Relaxed structures from a DFT study of gaseous SnF2(OH); name: difluoro(hydroxo)tin

They can include metastable forms and fragments. An ion may have rearranged or come apart. Learned potentials proposed many of the starting structures.

The neutral form of SnF2(OH) (2 F, 1 H, 1 O and 1 Sn atoms, doublet), relaxed in ωB97X-D3(BJ):
5
pbc="F F F"
Sn 0.675 -0.393 0.025
F 0.384 -1.466 -1.533
F 1.204 1.337 -0.628
O -1.092 -0.153 0.826
H -1.171 0.677 1.31

The cation of SnF2(OH) (2 F, 1 H, 1 O and 1 Sn atoms, charge +1, singlet), relaxed in ωB97X-D3(BJ):
5
pbc="F F F"
Sn 0.252 -0.066 -0.385
F 0.383 -1.231 -1.805
F 1.474 1.321 -0.414
O -1.043 -0.338 0.941
H -1.066 0.314 1.663

The anion of SnF2(OH) (2 F, 1 H, 1 O and 1 Sn atoms, charge -1, singlet), relaxed in ωB97X-D3(BJ):
5
pbc="F F F"
Sn 0.959 -0.46 0.261
F 0.21 -1.09 -1.5
F 1.116 1.44 -0.39
O -0.861 -0.184 1.123
H -1.425 0.294 0.506
